Relaxed structures: Zn2Y2Cu2As3P

Biaxial strain was applied to Zn2Y2Cu2As3P in the (001) plane. Positive strain is tensile. Indices refer to the conventional cell of the ordered crystal (Cm). The atoms and the rest of the lattice relaxed, so that the only stress is the imposed one.

Zn2Y2Cu2As3P (Cm), relaxed in GAM (VASP):
{"group": "Cm", "cell": {"a": 15.2, "b": 4.137, "c": 7.166, "beta": 117.88}, "sites": [["As", "2a", 0.139, 0.5, 0.305], ["As", "2a", 0.3866, 0.5, 0.2171], ["As", "2a", 0.388, 0, 0.7262], ["Cu", "2a", 0.3118, 0, 0.9821], ["Cu", "2a", 0.3363, 0.5, 0.5039], ["P", "2a", 0.1347, 0, 0.8], ["Y", "2a", 0.0033, 0.5, 0.5046], ["Y", "2a", 0.0064, 0, 0.0037], ["Zn", "2a", 0.1978, 0.5, 0.0155], ["Zn", "2a", 0.1994, 0, 0.5453]]}

Zn2Y2Cu2As3P (Cm), relaxed in r2SCANh+SOC (our DFT code):
{"group": "Cm", "cell": {"a": 15.063, "b": 4.061, "c": 7.036, "beta": 117.79}, "sites": [["As", "2a", 0.1385, 0.5, 0.3046], ["As", "2a", 0.384, 0.5, 0.2163], ["As", "2a", 0.3844, 0, 0.7192], ["Cu", "2a", 0.3223, 0, 0.99], ["Cu", "2a", 0.3322, 0.5, 0.4987], ["P", "2a", 0.137, 0, 0.8037], ["Y", "2a", 0.0041, 0.5, 0.5053], ["Y", "2a", 0.0043, 0, 0.0029], ["Zn", "2a", 0.198, 0.5, 0.0226], ["Zn", "2a", 0.1987, 0, 0.5401]]}

Zn2Y2Cu2As3P (Cm), -2% biaxial strain in the (001) plane, relaxed in r2SCAN (our DFT code):
{"group": "Cm", "cell": {"a": 14.757, "b": 3.98, "c": 7.077, "beta": 116.11}, "sites": [["As", "2a", 0.1394, 0.5, 0.2972], ["As", "2a", 0.3828, 0.5, 0.2238], ["As", "2a", 0.3842, 0, 0.7273], ["Cu", "2a", 0.3226, 0, 0.9998], ["Cu", "2a", 0.3319, 0.5, 0.5089], ["P", "2a", 0.1376, 0, 0.796], ["Y", "2a", 0.0047, 0.5, 0.5063], ["Y", "2a", 0.0048, 0, 0.0045], ["Zn", "2a", 0.1969, 0.5, 0.0098], ["Zn", "2a", 0.1986, 0, 0.5298]]}

Zn2Y2Cu2As3P (Cm), -2% biaxial strain in the (001) plane, relaxed in PBEsol (our DFT code):
{"group": "Cm", "cell": {"a": 14.58, "b": 3.946, "c": 7.024, "beta": 115.91}, "sites": [["As", "2a", 0.1396, 0.5, 0.2942], ["As", "2a", 0.3824, 0.5, 0.2262], ["As", "2a", 0.3841, 0, 0.7299], ["Cu", "2a", 0.3237, 0, 0.0038], ["Cu", "2a", 0.3327, 0.5, 0.5131], ["P", "2a", 0.1372, 0, 0.7931], ["Y", "2a", 0.0054, 0.5, 0.5076], ["Y", "2a", 0.0055, 0, 0.0056], ["Zn", "2a", 0.1954, 0.5, 0.004], ["Zn", "2a", 0.1974, 0, 0.5258]]}

Zn2Y2Cu2As3P (Cm), -2% biaxial strain in the (001) plane, relaxed in HSE06 (our DFT code):
{"group": "Cm", "cell": {"a": 14.799, "b": 3.999, "c": 7.112, "beta": 116.55}, "sites": [["As", "2a", 0.1376, 0.5, 0.2986], ["As", "2a", 0.3845, 0.5, 0.2228], ["As", "2a", 0.386, 0, 0.7263], ["Cu", "2a", 0.3234, 0, 0.9963], ["Cu", "2a", 0.3314, 0.5, 0.5044], ["P", "2a", 0.1355, 0, 0.7967], ["Y", "2a", 0.0043, 0.5, 0.5058], ["Y", "2a", 0.0044, 0, 0.0037], ["Zn", "2a", 0.1973, 0.5, 0.0149], ["Zn", "2a", 0.199, 0, 0.5339]]}

Zn2Y2Cu2As3P (Cm), -2% biaxial strain in the (001) plane, relaxed in r2SCANh+SOC (our DFT code):
{"group": "Cm", "cell": {"a": 14.762, "b": 3.98, "c": 7.081, "beta": 116.36}, "sites": [["As", "2a", 0.1391, 0.5, 0.299], ["As", "2a", 0.3834, 0.5, 0.2226], ["As", "2a", 0.3851, 0, 0.7265], ["Cu", "2a", 0.3223, 0, 0.9967], ["Cu", "2a", 0.3315, 0.5, 0.5061], ["P", "2a", 0.1369, 0, 0.7971], ["Y", "2a", 0.0043, 0.5, 0.5055], ["Y", "2a", 0.0044, 0, 0.0039], ["Zn", "2a", 0.1973, 0.5, 0.0131], ["Zn", "2a", 0.1992, 0, 0.5327]]}

Zn2Y2Cu2As3P (Cm), -1% biaxial strain in the (001) plane, relaxed in r2SCAN (our DFT code):
{"group": "Cm", "cell": {"a": 14.907, "b": 4.02, "c": 7.053, "beta": 116.93}, "sites": [["As", "2a", 0.1393, 0.5, 0.3012], ["As", "2a", 0.3832, 0.5, 0.2198], ["As", "2a", 0.3843, 0, 0.7235], ["Cu", "2a", 0.3221, 0, 0.9946], ["Cu", "2a", 0.3325, 0.5, 0.5047], ["P", "2a", 0.1374, 0, 0.7997], ["Y", "2a", 0.0044, 0.5, 0.5056], ["Y", "2a", 0.0046, 0, 0.0038], ["Zn", "2a", 0.1971, 0.5, 0.0154], ["Zn", "2a", 0.1986, 0, 0.535]]}

Zn2Y2Cu2As3P (Cm), -1% biaxial strain in the (001) plane, relaxed in PBEsol (our DFT code):
{"group": "Cm", "cell": {"a": 14.728, "b": 3.987, "c": 6.996, "beta": 116.83}, "sites": [["As", "2a", 0.1394, 0.5, 0.2991], ["As", "2a", 0.3831, 0.5, 0.2215], ["As", "2a", 0.3844, 0, 0.7253], ["Cu", "2a", 0.3231, 0, 0.9975], ["Cu", "2a", 0.3333, 0.5, 0.5079], ["P", "2a", 0.1368, 0, 0.7976], ["Y", "2a", 0.0051, 0.5, 0.5068], ["Y", "2a", 0.0053, 0, 0.0047], ["Zn", "2a", 0.1955, 0.5, 0.0107], ["Zn", "2a", 0.1973, 0, 0.5321]]}

Zn2Y2Cu2As3P (Cm), -1% biaxial strain in the (001) plane, relaxed in HSE06 (our DFT code):
{"group": "Cm", "cell": {"a": 14.951, "b": 4.04, "c": 7.089, "beta": 117.18}, "sites": [["As", "2a", 0.1372, 0.5, 0.3006], ["As", "2a", 0.3848, 0.5, 0.2203], ["As", "2a", 0.3856, 0, 0.7233], ["Cu", "2a", 0.3235, 0, 0.9941], ["Cu", "2a", 0.3316, 0.5, 0.5015], ["P", "2a", 0.1355, 0, 0.7993], ["Y", "2a", 0.0043, 0.5, 0.5058], ["Y", "2a", 0.0044, 0, 0.0033], ["Zn", "2a", 0.1977, 0.5, 0.0187], ["Zn", "2a", 0.1988, 0, 0.5366]]}

Zn2Y2Cu2As3P (Cm), -1% biaxial strain in the (001) plane, relaxed in r2SCANh+SOC (our DFT code):
{"group": "Cm", "cell": {"a": 14.913, "b": 4.021, "c": 7.058, "beta": 117.03}, "sites": [["As", "2a", 0.1386, 0.5, 0.3013], ["As", "2a", 0.3838, 0.5, 0.2198], ["As", "2a", 0.3846, 0, 0.7229], ["Cu", "2a", 0.3223, 0, 0.9939], ["Cu", "2a", 0.3318, 0.5, 0.5027], ["P", "2a", 0.137, 0, 0.8001], ["Y", "2a", 0.0043, 0.5, 0.5056], ["Y", "2a", 0.0044, 0, 0.0035], ["Zn", "2a", 0.1977, 0.5, 0.0175], ["Zn", "2a", 0.1989, 0, 0.5359]]}

Zn2Y2Cu2As3P (Cm), +1% biaxial strain in the (001) plane, relaxed in r2SCAN (our DFT code):
{"group": "Cm", "cell": {"a": 14.965, "b": 4.102, "c": 7.012, "beta": 116.82}, "sites": [["As", "2a", 0.139, 0.5, 0.9691], ["As", "2a", 0.3835, 0, 0.0525], ["As", "2a", 0.3839, 0.5, 0.5556], ["Cu", "2a", 0.3223, 0, 0.6588], ["Cu", "2a", 0.3331, 0.5, 0.1715], ["P", "2a", 0.1378, 0, 0.4671], ["Y", "2a", 0.0041, 0.5, 0.5028], ["Y", "2a", 0.0042, 0, 0.0064], ["Zn", "2a", 0.1977, 0, 0.8513], ["Zn", "2a", 0.1978, 0.5, 0.3682]]}

Zn2Y2Cu2As3P (Cm), +1% biaxial strain in the (001) plane, relaxed in PBEsol (our DFT code):
{"group": "Cm", "cell": {"a": 14.752, "b": 4.067, "c": 6.95, "beta": 116.83}, "sites": [["As", "2a", 0.1157, 0, 0.4428], ["As", "2a", 0.1167, 0.5, 0.9468], ["As", "2a", 0.361, 0, 0.0316], ["Cu", "2a", 0.1661, 0, 0.8263], ["Cu", "2a", 0.1763, 0.5, 0.339], ["P", "2a", 0.3627, 0.5, 0.5348], ["Y", "2a", 0.4951, 0, 0.4968], ["Y", "2a", 0.4952, 0.5, 0.9922], ["Zn", "2a", 0.3035, 0, 0.6338], ["Zn", "2a", 0.3042, 0.5, 0.1525]]}

Zn2Y2Cu2As3P (Cm), +1% biaxial strain in the (001) plane, relaxed in HSE06 (our DFT code):
{"group": "Cm", "cell": {"a": 15.032, "b": 4.122, "c": 7.048, "beta": 116.94}, "sites": [["As", "2a", 0.1369, 0.5, 0.9681], ["As", "2a", 0.3849, 0, 0.0531], ["As", "2a", 0.3852, 0.5, 0.5558], ["Cu", "2a", 0.3239, 0, 0.6587], ["Cu", "2a", 0.332, 0.5, 0.1691], ["P", "2a", 0.1357, 0, 0.4663], ["Y", "2a", 0.004, 0.5, 0.5024], ["Y", "2a", 0.004, 0, 0.0063], ["Zn", "2a", 0.1983, 0, 0.8539], ["Zn", "2a", 0.1984, 0.5, 0.3697]]}

Zn2Y2Cu2As3P (Cm), +1% biaxial strain in the (001) plane, relaxed in r2SCANh+SOC (our DFT code):
{"group": "Cm", "cell": {"a": 14.985, "b": 4.102, "c": 7.016, "beta": 116.86}, "sites": [["As", "2a", 0.1383, 0.5, 0.969], ["As", "2a", 0.3839, 0, 0.0525], ["As", "2a", 0.3842, 0.5, 0.5553], ["Cu", "2a", 0.3226, 0, 0.6582], ["Cu", "2a", 0.3324, 0.5, 0.1701], ["P", "2a", 0.1372, 0, 0.4673], ["Y", "2a", 0.0039, 0.5, 0.5026], ["Y", "2a", 0.0041, 0, 0.0061], ["Zn", "2a", 0.1983, 0.5, 0.3691], ["Zn", "2a", 0.1983, 0, 0.8531]]}

Zn2Y2Cu2As3P (Cm), +2% biaxial strain in the (001) plane, relaxed in r2SCAN (our DFT code):
{"group": "Cm", "cell": {"a": 14.881, "b": 4.142, "c": 6.993, "beta": 115.8}, "sites": [["As", "2a", 0.1389, 0.5, 0.9661], ["As", "2a", 0.3829, 0, 0.0551], ["As", "2a", 0.384, 0.5, 0.5588], ["Cu", "2a", 0.3229, 0, 0.6623], ["Cu", "2a", 0.3331, 0.5, 0.1755], ["P", "2a", 0.1382, 0, 0.4645], ["Y", "2a", 0.0039, 0, 0.0067], ["Y", "2a", 0.0039, 0.5, 0.5024], ["Zn", "2a", 0.1973, 0, 0.8476], ["Zn", "2a", 0.1982, 0.5, 0.3644]]}

Zn2Y2Cu2As3P (Cm), +2% biaxial strain in the (001) plane, relaxed in PBEsol (our DFT code):
{"group": "Cm", "cell": {"a": 14.655, "b": 4.107, "c": 6.93, "beta": 115.77}, "sites": [["As", "2a", 0.139, 0.5, 0.9652], ["As", "2a", 0.3824, 0, 0.056], ["As", "2a", 0.3844, 0.5, 0.5607], ["Cu", "2a", 0.3246, 0, 0.6649], ["Cu", "2a", 0.3339, 0.5, 0.1781], ["P", "2a", 0.1379, 0, 0.4622], ["Y", "2a", 0.0045, 0, 0.0082], ["Y", "2a", 0.0048, 0.5, 0.5028], ["Zn", "2a", 0.1951, 0, 0.8432], ["Zn", "2a", 0.1969, 0.5, 0.3621]]}

Zn2Y2Cu2As3P (Cm), +2% biaxial strain in the (001) plane, relaxed in GAM (VASP):
{"group": "Cm", "cell": {"a": 15.089, "b": 4.219, "c": 7.133, "beta": 116.31}, "sites": [["As", "2a", 0.1114, 0, 0.4337], ["As", "2a", 0.1152, 0.5, 0.9478], ["As", "2a", 0.3615, 0, 0.0325], ["Cu", "2a", 0.1595, 0, 0.8152], ["Cu", "2a", 0.189, 0.5, 0.3581], ["P", "2a", 0.3649, 0.5, 0.5368], ["Y", "2a", 0.4939, 0.5, 0.9861], ["Y", "2a", 0.4973, 0, 0.5006], ["Zn", "2a", 0.2994, 0, 0.6285], ["Zn", "2a", 0.3045, 0.5, 0.1573]]}

Zn2Y2Cu2As3P (Cm), +2% biaxial strain in the (001) plane, relaxed in HSE06 (our DFT code):
{"group": "Cm", "cell": {"a": 14.972, "b": 4.163, "c": 7.03, "beta": 116.0}, "sites": [["As", "2a", 0.1369, 0.5, 0.966], ["As", "2a", 0.3844, 0, 0.055], ["As", "2a", 0.3852, 0.5, 0.5581], ["Cu", "2a", 0.3243, 0, 0.6609], ["Cu", "2a", 0.3323, 0.5, 0.1719], ["P", "2a", 0.1359, 0, 0.4644], ["Y", "2a", 0.0037, 0.5, 0.5021], ["Y", "2a", 0.0038, 0, 0.0064], ["Zn", "2a", 0.1981, 0, 0.8513], ["Zn", "2a", 0.1987, 0.5, 0.3672]]}

Zn2Y2Cu2As3P (Cm), +2% biaxial strain in the (001) plane, relaxed in r2SCANh+SOC (our DFT code):
{"group": "Cm", "cell": {"a": 14.912, "b": 4.143, "c": 6.998, "beta": 115.88}, "sites": [["As", "2a", 0.1383, 0.5, 0.9664], ["As", "2a", 0.3835, 0, 0.0548], ["As", "2a", 0.3842, 0.5, 0.558], ["Cu", "2a", 0.323, 0, 0.6612], ["Cu", "2a", 0.3326, 0.5, 0.1736], ["P", "2a", 0.1375, 0, 0.465], ["Y", "2a", 0.0038, 0.5, 0.5024], ["Y", "2a", 0.0038, 0, 0.0062], ["Zn", "2a", 0.1981, 0, 0.8499], ["Zn", "2a", 0.1986, 0.5, 0.3659]]}

Zn2Y2Cu2As3P (Cm), +2% biaxial strain in the (001) plane, other dimensions held, relaxed in r2SCAN (our DFT code):
{"group": "Cm", "cell": {"a": 15.166, "b": 4.142, "c": 7.063, "beta": 116.87}, "sites": [["As", "2a", 0.1391, 0.5, 0.97], ["As", "2a", 0.3834, 0.5, 0.5543], ["As", "2a", 0.3835, 0, 0.0513], ["Cu", "2a", 0.3219, 0, 0.6569], ["Cu", "2a", 0.3343, 0.5, 0.171], ["P", "2a", 0.1378, 0, 0.4684], ["Y", "2a", 0.0034, 0.5, 0.5027], ["Y", "2a", 0.0038, 0, 0.0058], ["Zn", "2a", 0.198, 0.5, 0.3698], ["Zn", "2a", 0.1983, 0, 0.8532]]}

Zn2Y2Cu2As3P (Cm), +2% biaxial strain in the (001) plane, other dimensions held, relaxed in PBEsol (our DFT code):
{"group": "Cm", "cell": {"a": 14.977, "b": 4.107, "c": 7.002, "beta": 116.96}, "sites": [["As", "2a", 0.1393, 0.5, 0.9699], ["As", "2a", 0.3833, 0, 0.0515], ["As", "2a", 0.3836, 0.5, 0.5551], ["Cu", "2a", 0.3232, 0, 0.6585], ["Cu", "2a", 0.3349, 0.5, 0.1721], ["P", "2a", 0.1374, 0, 0.467], ["Y", "2a", 0.0042, 0.5, 0.503], ["Y", "2a", 0.0044, 0, 0.0072], ["Zn", "2a", 0.1966, 0, 0.8504], ["Zn", "2a", 0.1967, 0.5, 0.3687]]}

Zn2Y2Cu2As3P (Cm), +2% biaxial strain in the (001) plane, other dimensions held, relaxed in HSE06 (our DFT code):
{"group": "Cm", "cell": {"a": 15.204, "b": 4.163, "c": 7.099, "beta": 116.92}, "sites": [["As", "2a", 0.137, 0.5, 0.9685], ["As", "2a", 0.3848, 0, 0.0524], ["As", "2a", 0.3848, 0.5, 0.555], ["Cu", "2a", 0.3238, 0, 0.6578], ["Cu", "2a", 0.3329, 0.5, 0.169], ["P", "2a", 0.1357, 0, 0.467], ["Y", "2a", 0.0034, 0.5, 0.5022], ["Y", "2a", 0.0037, 0, 0.0058], ["Zn", "2a", 0.1986, 0.5, 0.3707], ["Zn", "2a", 0.1987, 0, 0.8549]]}

Zn2Y2Cu2As3P (Cm), +2% biaxial strain in the (001) plane, other dimensions held, relaxed in r2SCANh+SOC (our DFT code):
{"group": "Cm", "cell": {"a": 15.172, "b": 4.143, "c": 7.067, "beta": 116.88}, "sites": [["As", "2a", 0.1384, 0.5, 0.9696], ["As", "2a", 0.3838, 0.5, 0.5542], ["As", "2a", 0.3838, 0, 0.0516], ["Cu", "2a", 0.3223, 0, 0.6569], ["Cu", "2a", 0.3335, 0.5, 0.1699], ["P", "2a", 0.1373, 0, 0.4683], ["Y", "2a", 0.0033, 0.5, 0.5025], ["Y", "2a", 0.0037, 0, 0.0056], ["Zn", "2a", 0.1985, 0.5, 0.3704], ["Zn", "2a", 0.1988, 0, 0.8545]]}
